Relaxed structures from a DFT study of these cases:
- an O vacancy with added H near the interface of amorphous HfO2 on amorphous In3GaZn2O8
- an O vacancy near the interface of amorphous HfO2 on amorphous In3GaZn2O8

They can include metastable forms and reference structures, such as a clean host or a free molecule. Learned potentials proposed many of the starting structures, and made any amorphous part.

A periodic cell (Ga10Hf40In30O160Zn20), relaxed in r2SCAN:
260
Lattice="11 0 0 0 11 0 0 0 26.6804" pbc="T T T"
O 4.344 5.685 0.314
In 1.74 9.231 0.306
O 5.085 10.938 0.478
Ga 0.818 4.053 0.744
O 3.495 8.216 0.71
O 10.471 5.338 0.856
In 9.598 1.8 0.954
Zn 5.062 1.812 1.077
O 0.433 7.71 1.101
O 6.981 5.244 1.408
Zn 6.899 7.344 1.427
O 8.851 7.299 1.521
O 7.424 9.633 1.47
In 9.625 9.345 1.808
O 0.534 2.582 1.876
O 0.711 10.151 1.918
O 1.924 4.999 2.003
In 4.855 9.471 1.983
In 1.81 0.932 2.147
In 3.671 6.443 2.11
In 8.869 5.236 2.314
Zn 7.244 0.335 2.397
O 3.545 2.129 2.39
Ga 0.753 6.43 2.426
O 9.248 0.363 2.477
O 6.382 2.191 2.526
Zn 5.937 4.061 2.497
O 9.103 3.167 2.728
O 5.396 7.561 2.747
O 3.138 10.374 2.962
Zn 3.02 3.743 3.346
O 2.146 7.296 3.304
O 4.584 4.972 3.479
O 5.796 10.624 3.579
O 10.516 5.84 3.652
Zn 4.316 0.864 3.783
In 1.578 9.197 3.796
O 10.289 9.025 3.888
Zn 7.758 2.395 3.954
In 10.949 3.412 3.96
O 0.716 1.27 4.194
O 7.876 5.598 4.204
In 9.989 0.08 4.528
In 5.768 6.551 4.668
In 9.253 7.337 4.705
O 8.032 0.647 4.936
O 1.842 3.793 4.881
O 7.284 8.043 4.942
O 3.558 1.389 5.424
In 6.671 9.902 5.39
O 7.029 3.069 5.637
O 9.758 3.636 5.645
Ga 8.063 4.634 5.828
O 3.878 6.862 5.758
O 1.91 9.148 5.857
In 1.577 1.445 6.164
In 2.604 5.228 6.227
O 6.302 5.448 6.357
O 4.771 9.704 6.42
O 10.772 0.118 6.512
O 9.9 8.021 6.562
Ga 3.435 8.41 6.627
Ga 4.269 0.446 6.836
Zn 5.478 3.564 6.826
In 7.652 1.445 6.923
Zn 0.341 9.233 6.976
O 7.511 10.377 7.264
O 5.591 1.561 7.435
O 8.805 5.386 7.399
O 0.987 5.565 7.447
O 3.788 4.135 7.5
In 10.519 4.02 7.666
O 2.743 0.456 7.847
O 0.844 2.356 7.942
Ga 9.133 7.123 7.921
O 9.049 2.336 8.121
Zn 6.48 6.037 8.147
In 10.334 0.612 8.538
O 2.996 8.099 8.458
O 6.38 4.073 8.797
O 7.544 7.585 8.779
O 0.54 9.771 8.895
Zn 1.384 6.682 8.973
In 7.054 9.688 9.141
Zn 2.169 2.075 9.331
O 10.382 7.038 9.284
Zn 5.426 1.296 9.408
In 2.66 10 9.4
In 4.381 4.457 9.507
O 4.934 10.375 9.666
O 7.272 1.218 9.847
In 7.998 3.32 9.83
O 9.993 4.264 9.813
O 5.338 6.421 9.764
O 9.083 10.04 9.775
O 4.033 2.462 9.926
O 2.704 5.627 10.164
Ga 10.526 8.79 10.268
O 10.428 1.234 10.502
In 3.711 7.424 10.571
O 2.329 0.528 10.736
O 1.313 7.872 10.743
Ga 9.754 5.925 10.769
In 6.957 7.071 11.065
O 1.677 3.015 11.168
O 6.644 9.124 11.228
In 8.576 0.553 11.307
O 7.979 5.271 11.258
O 9.147 7.66 11.346
In 10.64 3.048 11.569
Ga 5.113 10.125 11.621
O 3.485 9.145 11.691
Zn 0.758 0.355 11.771
In 3.575 1.939 11.944
O 8.546 2.726 11.915
In 2.118 4.843 12.03
O 10.888 5.26 12.14
O 10.832 9.667 12.068
O 4.083 4.052 12.182
O 5.448 0.907 12.296
O 5.227 6.814 12.501
In 1.406 8.372 12.77
Zn 8.101 4.285 12.999
O 10.86 1.468 13.107
In 9.116 8.752 13.12
O 8.181 10.716 13.159
Ga 4.986 5.169 13.278
O 2.187 6.455 13.463
O 2.659 0.979 13.592
O 5.226 9.87 13.705
O 1.243 3.877 13.923
O 6.465 4.308 13.938
O 7.641 7.642 14.026
O 10.667 7.574 13.96
Zn 5.776 8.027 13.96
Hf 6.343 0.483 14.218
Hf 0.162 5.661 14.193
Zn 3.395 10.33 14.332
Zn 9.723 0.641 14.548
Hf 1.195 1.992 14.625
O 9.298 4.909 14.657
O 2.227 8.765 14.719
O 4.225 5.312 15.018
O 5.224 2.01 15.144
O 8.027 0.661 15.425
Hf 3.039 6.97 15.424
O 0.425 10.925 15.361
Zn 8.077 6.622 15.538
O 10.389 2.376 15.551
O 4.804 7.989 15.683
Hf 5.74 3.981 15.852
O 1.237 6.002 15.948
O 2.42 2.344 16.224
O 5.817 10.8 16.155
O 3.103 10.712 16.283
Hf 9.364 3.751 16.427
O 7.474 2.991 16.492
O 6.716 5.602 16.51
Hf 1.329 9.763 16.636
Hf 4.285 1.224 16.836
O 7.561 8.06 17.005
O 9.516 5.949 17.12
Hf 5.731 9.025 17.156
Hf 7.76 1.015 17.349
O 4.483 3.505 17.385
O 2.498 7.82 17.35
O 10.785 8.334 17.356
O 0.173 4.089 17.579
O 9.434 10.772 17.679
Hf 2.099 3.342 17.901
Hf 0.696 6.53 17.856
O 8.812 5.038 18.06
O 9.248 2.23 18.212
O 5.899 1.341 18.268
Hf 8.998 8.856 18.298
Hf 6.906 6.235 18.407
O 5.276 7.467 18.473
O 4.451 9.955 18.531
O 7.186 10.099 18.517
O 1.268 10.706 18.451
O 3.353 1.857 18.672
O 2.192 5.2 18.774
O 0.922 2.175 19.134
Hf 10.499 0.58 19.229
O 6.064 4.786 19.298
Hf 3.555 8.205 19.407
Hf 5.221 3.005 19.46
Hf 10.213 3.688 19.479
O 8.337 7.264 19.493
O 10.711 5.841 19.575
O 1.442 7.7 19.718
O 10.013 9.516 19.954
Hf 2.494 0.682 20.107
Hf 5.898 10.724 20.057
O 6.823 2.408 20.475
O 8.669 4.485 20.541
O 4.507 1.062 20.725
O 9.845 1.961 20.689
Hf 1.553 5.772 20.723
O 3.612 6.627 20.691
O 2.683 9.703 20.721
O 5.069 9.067 20.907
O 0.621 0.178 21.007
O 4.253 3.716 21.112
O 0.509 3.98 21.09
Hf 9.281 6.31 21.14
Hf 0.661 9.078 21.215
O 7.326 10.644 21.4
O 2.285 1.914 21.734
O 0.096 6.961 21.886
Hf 7.551 3.459 21.959
O 8.046 7.58 22.092
Hf 0.297 2.094 22.15
Hf 4.418 5.496 22.245
O 6.428 5.167 22.34
O 2.279 5.626 22.58
Hf 3.906 9.111 22.614
Hf 4.153 2.147 22.66
Hf 8.202 9.501 22.676
O 1.962 8.549 22.805
O 10.226 9.378 22.781
O 8.866 5.266 22.976
O 4.164 0.023 23.096
O 6.215 2.345 23.184
O 8.953 2.561 23.231
O 4.836 7.343 23.253
O 4.062 4.04 23.616
O 0.602 0.644 23.734
O 0.469 3.228 23.824
Hf 7.264 6.549 23.796
Hf 1.361 6.869 23.872
O 8.631 10.889 24.225
O 7.269 8.612 24.253
Hf 9.74 4.179 24.544
Hf 7.534 1.662 24.64
O 3.234 1.84 24.558
Hf 10.506 10.209 24.721
O 3.788 9.16 24.826
O 6.135 0.165 24.878
O 10.943 5.874 24.881
O 5.769 5.756 24.983
O 2.816 6.286 25.056
O 0.596 8.471 25.241
Hf 4.122 0.093 25.255
Hf 1.183 1.842 25.309
O 8.014 3.494 25.404
O 8.451 6.196 25.406
Hf 3.852 4.26 25.598
Hf 4.509 7.346 25.611
Hf 7.268 9.882 26.092
O 10.837 0.511 26.21
O 10.573 3.064 26.162
O 9.277 9.11 26.192
O 5.282 3.082 26.327
O 2.146 3.493 26.271
Zn 6.732 4.606 26.304
O 2.381 0.263 26.449
Hf 10.034 7.081 26.351
O 6.076 8.235 26.54
O 7.936 0.944 26.581
